Relaxed crystal structures

FeSiO3 (Pbca), relaxed in r2SCAN+U+rVV10:
{"group": "Pbca", "cell": {"a": 5.227, "b": 18.447, "c": 9.025}, "sites": [["Fe", "8c", 0.1324, 0.1245, 0.1564], ["Fe", "8c", 0.1369, 0.1219, 0.5155], ["Si", "8c", 0.0419, 0.7269, 0.6598], ["Si", "8c", 0.2109, 0.0267, 0.8341], ["O", "8c", 0.0303, 0.6859, 0.1576], ["O", "8c", 0.0485, 0.6868, 0.5019], ["O", "8c", 0.0882, 0.5527, 0.7002], ["O", "8c", 0.1885, 0.1967, 0.7338], ["O", "8c", 0.1884, 0.5661, 0.9808], ["O", "8c", 0.2128, 0.5612, 0.3348]]}

FeAl2O4 (I41/amd), relaxed in r2SCAN+U+rVV10:
{"group": "I4_1/amd", "origin": 2, "cell": {"a": 5.788, "c": 8.041}, "sites": [["Fe", "4a", 0, 0.75, 0.125], ["Al", "8d", 0, 0, 0.5], ["O", "16h", 0, 0.4672, 0.2635]]}

FeAl2O4 (I41/amd), relaxed in r2SCAN+U+rVV10:
{"group": "I4_1/amd", "origin": 2, "cell": {"a": 5.703, "c": 8.28}, "sites": [["Fe", "4a", 0, 0.75, 0.125], ["Al", "8d", 0, 0, 0.5], ["O", "16h", 0, 0.4719, 0.2682]]}

FeSnO(BO3) (Pnma), relaxed in r2SCAN+U+rVV10:
{"group": "Pnma", "cell": {"a": 7.262, "b": 5.925, "c": 7.995}, "sites": [["Fe", "4a", 0, 0, 0], ["Sn", "4c", -0.0912, 0.75, 0.358], ["B", "4c", 0.2836, 0.25, 0.2244], ["O", "4c", 0.1031, 0.75, 0.1298], ["O", "4c", 0.173, 0.25, 0.0857], ["O", "8d", 0.3406, 0.0487, 0.2946]]}

SrFeO(BO3) (Pnma), relaxed in r2SCAN+U+rVV10:
{"group": "Pnma", "cell": {"a": 6.124, "b": 5.977, "c": 8.975}, "sites": [["Fe", "4a", 0, 0, 0], ["Sr", "4c", 0.0142, 0.75, 0.3506], ["B", "4c", 0.2854, 0.25, 0.2393], ["O", "4c", 0.1292, 0.75, 0.0915], ["O", "4c", 0.2351, 0.25, 0.0861], ["O", "8d", 0.3121, 0.0485, 0.3111]]}

SrPb3Fe4O4(BO3)4 (Pm), relaxed in r2SCAN+U+rVV10:
{"group": "Pm", "cell": {"a": 6.477, "b": 5.964, "c": 8.749, "beta": 90.4}, "sites": [["Fe", "2c", 0, 0.2516, 0], ["Fe", "2c", 0.4965, 0.2488, 0.4968], ["Sr", "1b", 1.0012, 0.5, 0.3542], ["Pb", "1a", 0.5266, 0, 0.8501], ["Pb", "1a", 0.0257, 0, 0.6506], ["Pb", "1b", 0.498, 0.5, 0.1491], ["B", "1a", 0.2646, 0, 0.2427], ["B", "1b", 0.2091, 0.5, 0.7301], ["B", "1b", 0.7131, 0.5, 0.7629], ["B", "1a", 0.7663, 0, 0.2524], ["O", "1b", 0.124, 0.5, 0.0962], ["O", "1a", 0.386, 0, 0.6081], ["O", "1a", 0.8873, 0, 0.888], ["O", "1b", 0.6201, 0.5, 0.3981], ["O", "1a", 0.1906, 0, 0.0937], ["O", "1b", 0.2753, 0.5, 0.5785], ["O", "1b", 0.7943, 0.5, 0.9095], ["O", "1a", 0.6841, 0, 0.3997], ["O", "2c", 0.301, 0.2026, 0.3152], ["O", "2c", 0.1726, 0.2987, 0.8022], ["O", "2c", 0.6703, 0.2994, 0.6908], ["O", "2c", 0.8081, 0.2022, 0.1831]]}

PbScO(BO3) (Pnma), relaxed in r2SCAN+U+rVV10:
{"group": "Pnma", "cell": {"a": 7.197, "b": 6.257, "c": 8.296}, "sites": [["Sc", "4a", 0, 0, 0], ["Pb", "4c", -0.067, 0.75, 0.3623], ["B", "4c", 0.2909, 0.25, 0.2183], ["O", "4c", 0.1094, 0.75, 0.126], ["O", "4c", 0.1871, 0.25, 0.0783], ["O", "8d", 0.3448, 0.0599, 0.2887]]}

FeAsO4 (C2221), relaxed in r2SCAN+U+rVV10:
{"group": "C222_1", "cell": {"a": 7.154, "b": 7.006, "c": 7.091}, "sites": [["Fe", "4b", 0, 0.1631, 0.25], ["As", "4a", 0.3404, 0, 0], ["O", "8c", 0.2118, 0.0145, 0.1987], ["O", "8c", 0.4751, 0.1955, 0.9734]]}

PbAlO(BO3) (Pnma), relaxed in r2SCAN+U+rVV10:
{"group": "Pnma", "cell": {"a": 6.909, "b": 5.727, "c": 8.062}, "sites": [["Al", "4a", 0, 0, 0], ["Pb", "4c", -0.0591, 0.75, 0.3623], ["B", "4c", 0.2713, 0.25, 0.2424], ["O", "4c", 0.1015, 0.75, 0.1103], ["O", "4c", 0.1663, 0.25, 0.0974], ["O", "8d", 0.3264, 0.0427, 0.3155]]}

Pb4Fe3InO4(BO3)4 (P-1), relaxed in r2SCAN+U+rVV10:
{"group": "P-1", "cell": {"a": 7.02, "b": 6.088, "c": 8.364, "alpha": 89.84, "beta": 90.28, "gamma": 89.82}, "sites": [["In", "1a", 0, 0, 0], ["Fe", "1c", 0, 0.5, 0], ["Fe", "1f", 0.5, 0, 0.5], ["Fe", "1h", 0.5, 0.5, 0.5], ["Pb", "2i", 0.9377, 0.7397, 0.3634], ["Pb", "2i", 0.5587, 0.2522, 0.8552], ["B", "2i", 0.2882, 0.2542, 0.2308], ["B", "2i", 0.2186, 0.7519, 0.7244], ["O", "2i", 0.1083, 0.7339, 0.1266], ["O", "2i", 0.3949, 0.2494, 0.6146], ["O", "2i", 0.192, 0.2613, 0.0863], ["O", "2i", 0.3155, 0.7477, 0.5815], ["O", "2i", 0.3363, 0.055, 0.2996], ["O", "2i", 0.3396, 0.4481, 0.3033], ["O", "2i", 0.1694, 0.9522, 0.7894], ["O", "2i", 0.1676, 0.5587, 0.8001]]}

Pb4Fe3ScO4(BO3)4 (P-1), relaxed in r2SCAN+U+rVV10:
{"group": "P-1", "cell": {"a": 7.006, "b": 6.044, "c": 8.369, "alpha": 89.87, "beta": 90.09, "gamma": 90.22}, "sites": [["Sc", "1a", 0, 0, 0], ["Fe", "1c", 0, 0.5, 0], ["Fe", "1f", 0.5, 0, 0.5], ["Fe", "1h", 0.5, 0.5, 0.5], ["Pb", "2i", 0.9393, 0.7449, 0.3605], ["Pb", "2i", 0.558, 0.2525, 0.8558], ["B", "2i", 0.2853, 0.2515, 0.2316], ["B", "2i", 0.2194, 0.7498, 0.7271], ["O", "2i", 0.1091, 0.7396, 0.1218], ["O", "2i", 0.3939, 0.2489, 0.615], ["O", "2i", 0.1867, 0.2534, 0.0887], ["O", "2i", 0.3155, 0.7475, 0.5835], ["O", "2i", 0.3357, 0.0524, 0.3009], ["O", "2i", 0.3366, 0.4479, 0.3036], ["O", "2i", 0.1683, 0.9479, 0.7958], ["O", "2i", 0.1694, 0.5529, 0.8013]]}

Pb4Fe3ScO4(BO3)4 (P21/c), relaxed in r2SCAN+U+rVV10:
{"group": "P2_1/n", "cell": {"a": 12.087, "b": 8.366, "c": 7.005, "beta": 90.25}, "sites": [["Sc", "2a", 0, 0, 0], ["Fe", "2b", 0.5, 0, 0], ["Fe", "4e", 0.2507, 0.0012, -0.0005], ["Pb", "4e", 0.3743, 0.3569, 0.9423], ["Pb", "4e", 0.8717, 0.3597, 0.9394], ["B", "4e", 0.1262, 0.2328, 0.2831], ["B", "4e", 0.6246, 0.2257, 0.2832], ["O", "4e", 0.3756, 0.116, 0.1054], ["O", "4e", 0.8697, 0.1208, 0.1101], ["O", "4e", 0.127, 0.0886, 0.1873], ["O", "4e", 0.626, 0.0834, 0.1841], ["O", "4e", 0.0269, 0.3016, 0.3351], ["O", "4e", 0.225, 0.3059, 0.3299], ["O", "4e", 0.5252, 0.2946, 0.3329], ["O", "4e", 0.7223, 0.299, 0.3376]]}
